Relaxed structures: F-43m AlAs(110) on Immm LiC(101)

2 cells of AlAs(110) on 3 of LiC(101), with [1-10] along [11-1]; the film is strained by +4.0% and −1.9% in the plane and −0.6% along its normal. The learned potential PET-MAD placed the film on the substrate, for up to three pairs of terminations. DFT then relaxed up to 6 Å on each side of the interface, with the rest of the substrate held and the rest of the film rigid, and the same atoms of each slab alone.

The interface (18 Al, 18 As, 42 C and 42 Li atoms), relaxed in r2SCAN+rVV10:
120
Lattice="4.012 0 0 0.6334 11.552 0 0 0 50.4" pbc="T T F"
Li 0.476 2.652 6.55
Li 3.362 6.503 6.55
Li 2.236 10.354 6.55
C 1.773 0.903 7.073
C 2.524 1.899 7.071
C 0.647 4.753 7.073
C 1.398 5.75 7.071
C 3.532 8.604 7.073
C 4.284 9.601 7.071
Li 3.847 0.128 7.785
Li 2.721 3.979 7.785
Li 1.595 7.83 7.785
Li 2.004 1.503 9.335
Li 0.877 5.354 9.335
Li 3.763 9.205 9.335
C 0.087 0.717 10.059
C 2.222 3.572 10.059
C 2.973 4.568 10.059
C 1.096 7.423 10.059
C 1.846 8.419 10.059
C 3.982 11.273 10.059
Li 0.311 2.777 10.768
Li 3.196 6.628 10.768
Li 2.07 10.478 10.768
Li 3.601 0.308 12.31
Li 2.475 4.159 12.31
Li 1.349 8.009 12.31
C 3.822 2.367 13.021
C 0.561 3.369 13.021
C 2.696 6.217 13.021
C 3.447 7.219 13.021
C 1.57 10.068 13.021
C 2.321 11.07 13.021
Li 1.908 1.577 13.732
Li 0.782 5.427 13.732
Li 3.668 9.278 13.732
Li 4.074 2.96 15.282
Li 2.948 6.811 15.282
Li 1.822 10.662 15.282
C 1.409 1.168 15.993
C 2.16 2.17 15.993
C 0.283 5.019 15.993
C 1.034 6.021 15.993
C 3.169 8.87 15.993
C 3.92 9.872 15.993
Li 3.507 0.378 16.704
Li 2.381 4.229 16.704
Li 1.255 8.08 16.704
Li 1.661 1.762 18.255
Li 0.534 5.613 18.255
Li 3.42 9.463 18.255
C 3.759 0.972 18.966
C 1.882 3.821 18.966
C 2.633 4.823 18.966
C 0.756 7.672 18.966
C 1.506 8.673 18.966
C 3.641 11.522 18.966
Li 3.98 3.031 19.677
Li 2.854 6.881 19.677
Li 1.727 10.732 19.677
Li 3.269 0.539 21.184
Li 2.092 4.48 21.277
Li 0.993 8.202 21.326
C 3.463 2.642 21.794
C 1.985 11.281 21.828
C 4.174 3.662 21.92
C 1.237 10.282 21.891
C 3.085 7.464 22.147
C 2.301 6.489 22.205
Li 1.53 1.8 22.407
Li 3.333 9.587 22.604
Li 0.373 5.635 22.906
Li 3.706 2.978 24.026
Li 1.47 10.728 24.158
C 1.775 2.188 24.494
C 0.967 1.244 24.599
Li 3.041 7.521 24.732
C 3.483 9.838 24.72
C 3.986 5.252 25.198
Li 3.016 0.654 25.585
Li 1.968 3.846 25.727
C 3.92 9.847 25.887
C 4 4.503 26.202
Li 4.236 6.303 27.319
As 2.237 7.817 27.696
As 2.096 1.996 27.755
Al 4.265 9.283 27.758
Al 4.087 3.367 27.906
As 4.487 10.781 29.705
Al 1.892 0.682 29.759
As 4.174 5.03 29.754
Al 2.189 6.495 29.774
Al 4.363 9.353 31.722
As 1.982 2.117 31.755
Al 4.023 3.555 31.753
As 2.324 7.913 31.762
Al 1.869 0.675 33.734
As 4.152 5.009 33.734
Al 2.186 6.451 33.734
As 4.468 10.785 33.734
As 1.987 2.121 35.725
Al 4.033 3.563 35.725
As 2.304 7.897 35.725
Al 4.35 9.339 35.725
Al 1.869 0.675 37.716
As 4.152 5.009 37.716
Al 2.186 6.451 37.716
As 4.468 10.785 37.716
As 1.984 2.095 39.72
Al 4.028 3.547 39.685
As 2.3 7.871 39.72
Al 4.345 9.323 39.685
As 4.155 5.015 41.676
As 4.471 10.791 41.676
Al 1.872 0.682 41.779
Al 2.189 6.459 41.779
Al 4.026 3.124 43.191
Al 4.343 8.9 43.191
As 2.002 1.962 43.874
As 2.319 7.738 43.874

The strained slab of F-43m AlAs(110) alone (18 Al and 18 As atoms), relaxed in r2SCAN+rVV10:
36
Lattice="4.012 0 0 0.6334 11.552 0 0 0 30.24" pbc="T T F"
As 1.991 1.96 6.959
As 2.308 7.736 6.96
Al 4.012 3.132 7.637
Al 4.329 8.908 7.637
Al 1.867 0.684 9.063
Al 2.184 6.46 9.064
As 4.153 5.014 9.158
As 4.469 10.79 9.158
As 1.979 2.091 11.119
As 2.296 7.867 11.119
Al 4.02 3.547 11.157
Al 4.337 9.322 11.157
Al 1.861 0.669 13.129
As 4.144 5.002 13.129
Al 2.178 6.445 13.129
As 4.461 10.778 13.129
As 1.98 2.114 15.12
Al 4.025 3.557 15.12
As 2.296 7.89 15.12
Al 4.342 9.333 15.12
Al 1.861 0.669 17.111
As 4.144 5.002 17.111
Al 2.178 6.445 17.111
As 4.461 10.778 17.111
As 1.976 2.089 19.115
Al 4.021 3.541 19.08
As 2.293 7.865 19.115
Al 4.337 9.317 19.08
As 4.147 5.008 21.071
As 4.464 10.784 21.071
Al 1.865 0.676 21.174
Al 2.181 6.452 21.174
Al 4.019 3.118 22.586
Al 4.335 8.894 22.586
As 1.994 1.955 23.269
As 2.311 7.731 23.269
